Relaxed crystal structures

TcRh (P-6m2), relaxed in r2SCAN+rVV10:
{"group": "P-6m2", "cell": {"a": 2.709, "c": 4.321}, "sites": [["Tc", "1a", 0, 0, 0], ["Rh", "1d", "1/3", "2/3", 0.5]]}

TaAs (P-6m2), relaxed in r2SCAN+rVV10:
{"group": "P-6m2", "cell": {"a": 3.394, "c": 3.449}, "sites": [["Ta", "1a", 0, 0, 0], ["As", "1d", "1/3", "2/3", 0.5]]}

IrB (P-6m2), relaxed in r2SCAN+rVV10:
{"group": "P-6m2", "cell": {"a": 3.025, "c": 2.697}, "sites": [["Ir", "1a", 0, 0, 0], ["B", "1d", "1/3", "2/3", 0.5]]}

RhB (P-6m2), relaxed in r2SCAN+rVV10:
{"group": "P-6m2", "cell": {"a": 2.961, "c": 2.716}, "sites": [["Rh", "1a", 0, 0, 0], ["B", "1d", "1/3", "2/3", 0.5]]}

HfTi (P-6m2), relaxed in r2SCAN+rVV10:
{"group": "P-6m2", "cell": {"a": 3.08, "c": 4.806}, "sites": [["Hf", "1a", 0, 0, 0], ["Ti", "1d", "1/3", "2/3", 0.5]]}

NbAs (P-6m2), relaxed in r2SCAN+rVV10:
{"group": "P-6m2", "cell": {"a": 3.414, "c": 3.459}, "sites": [["Nb", "1a", 0, 0, 0], ["As", "1d", "1/3", "2/3", 0.5]]}

TaSb (P-6m2), relaxed in r2SCAN+rVV10:
{"group": "P-6m2", "cell": {"a": 3.573, "c": 3.759}, "sites": [["Ta", "1a", 0, 0, 0], ["Sb", "1d", "1/3", "2/3", 0.5]]}

PtB (P-6m2), relaxed in r2SCAN+rVV10:
{"group": "P-6m2", "cell": {"a": 3.199, "c": 2.609}, "sites": [["Pt", "1a", 0, 0, 0], ["B", "1d", "1/3", "2/3", 0.5]]}

LaPt (P-6m2), relaxed in r2SCAN+rVV10:
{"group": "P-6m2", "cell": {"a": 4.084, "c": 3.761}, "sites": [["Pt", "1a", 0, 0, 0], ["La", "1d", "1/3", "2/3", 0.5]]}

RePd (P-6m2), relaxed in r2SCAN+rVV10:
{"group": "P-6m2", "cell": {"a": 2.719, "c": 4.509}, "sites": [["Re", "1a", 0, 0, 0], ["Pd", "1d", "1/3", "2/3", 0.5]]}

HfAs (P-6m2), relaxed in r2SCAN+rVV10:
{"group": "P-6m2", "cell": {"a": 3.615, "c": 3.504}, "sites": [["Hf", "1a", 0, 0, 0], ["As", "1d", "1/3", "2/3", 0.5]]}
